Relaxed structures: C2/m NbSb2(20-1) on Pnnm CuSe2(010)

2 cells of NbSb2(20-1) on 3 of CuSe2(010), with [010] along [001]; the film is strained by +2.8% and +2.2% in the plane and −1.1% along its normal. The learned potential PET-MAD placed the film on the substrate, for up to three pairs of terminations. DFT then relaxed up to 6 Å on each side of the interface, with the rest of the substrate held and the rest of the film rigid, and the same atoms of each slab alone.

The interface (12 Cu, 12 Nb, 24 Sb and 24 Se atoms), relaxed in r2SCAN+rVV10:
72
Lattice="3.7371 0 0 0 15.018 0 0 0 40.32" pbc="T T F"
Se 3.728 3.913 7.248
Se 3.728 8.919 7.248
Se 3.728 13.925 7.248
Cu 1.86 2.552 8.16
Cu 1.86 7.558 8.16
Cu 1.86 12.564 8.16
Se 3.731 0.889 8.522
Se 3.731 5.895 8.522
Se 3.731 10.901 8.522
Se 1.863 3.469 10.441
Se 1.863 8.475 10.441
Se 1.863 13.481 10.441
Cu 3.731 0.02 11.073
Cu 3.731 5.026 11.073
Cu 3.731 10.032 11.073
Se 1.865 1.563 11.803
Se 1.865 6.569 11.803
Se 1.865 11.575 11.803
Se 3.734 4.004 13.502
Se 3.734 9.12 13.571
Se 3.734 14.06 13.589
Cu 1.866 2.476 14.207
Cu 1.866 7.586 14.213
Cu 1.866 12.529 14.299
Se 3.735 5.968 14.795
Se 3.734 0.918 14.959
Se 3.734 10.998 14.999
Se 1.866 3.454 16.683
Se 1.868 8.557 16.676
Se 1.866 13.39 16.831
Cu 3.735 4.976 17.018
Cu 3.737 10.008 17.384
Cu 3.734 14.777 17.594
Se 1.866 6.437 17.787
Se 1.866 1.413 17.923
Se 1.867 11.477 18.32
Sb 3.736 13.992 20.174
Sb 3.736 9.72 20.284
Sb 1.867 6.308 20.416
Sb 1.867 2.265 20.478
Nb 1.867 11.872 21.024
Nb 3.736 4.316 21.261
Nb 1.867 14.874 22.229
Nb 3.736 7.365 22.276
Sb 1.867 9.532 22.744
Sb 3.736 1.948 22.892
Sb 3.735 12.783 23.149
Sb 1.867 5.236 23.275
Sb 3.735 7.154 25.207
Sb 1.867 14.663 25.207
Sb 0.001 2.913 25.535
Sb 1.869 10.421 25.535
Nb 1.866 5.038 26.151
Nb 3.735 12.547 26.151
Nb 0 0.543 27.275
Nb 1.869 8.052 27.275
Sb 1.867 2.666 27.896
Sb 3.736 10.175 27.896
Sb 3.735 5.936 28.222
Sb 1.866 13.445 28.222
Sb 3.732 0.352 30.186
Sb 1.864 7.862 30.186
Sb 1.867 3.636 30.579
Sb 3.735 11.145 30.579
Nb 3.734 5.74 31.126
Nb 1.865 13.249 31.126
Nb 1.862 1.249 32.172
Nb 3.731 8.758 32.172
Sb 3.737 3.344 32.98
Sb 1.868 10.853 32.98
Sb 1.861 6.746 33.184
Sb 3.73 14.255 33.184

The strained slab of C2/m NbSb2(20-1) alone (12 Nb and 24 Sb atoms), relaxed in r2SCAN+rVV10:
36
Lattice="3.7371 0 0 0 15.018 0 0 0 26.88" pbc="T T F"
Sb 1.87 6.38 6.939
Sb 0.002 13.889 6.939
Sb 1.87 2.299 7.113
Sb 0.002 9.808 7.113
Nb 0.002 4.4 7.951
Nb 1.87 11.909 7.951
Nb 0.002 7.332 8.988
Nb 1.87 14.841 8.988
Sb 0.002 1.972 9.493
Sb 1.87 9.481 9.493
Sb 1.87 5.28 9.959
Sb 0.002 12.789 9.959
Sb 0.002 7.173 11.935
Sb 1.87 14.682 11.935
Sb 0.005 2.932 12.263
Sb 1.873 10.441 12.263
Nb 1.87 5.057 12.879
Nb 0.001 12.566 12.879
Nb 0.004 0.562 14.003
Nb 1.873 8.071 14.003
Sb 1.871 2.686 14.624
Sb 0.002 10.195 14.624
Sb 0.001 5.956 14.95
Sb 1.87 13.465 14.95
Sb 3.736 0.372 16.914
Sb 1.868 7.881 16.914
Sb 1.87 3.655 17.307
Sb 0.002 11.165 17.307
Nb 0 5.76 17.854
Nb 1.869 13.269 17.854
Nb 1.866 1.269 18.9
Nb 3.735 8.778 18.9
Sb 0.003 3.363 19.708
Sb 1.872 10.872 19.708
Sb 1.865 6.766 19.913
Sb 3.734 14.274 19.913
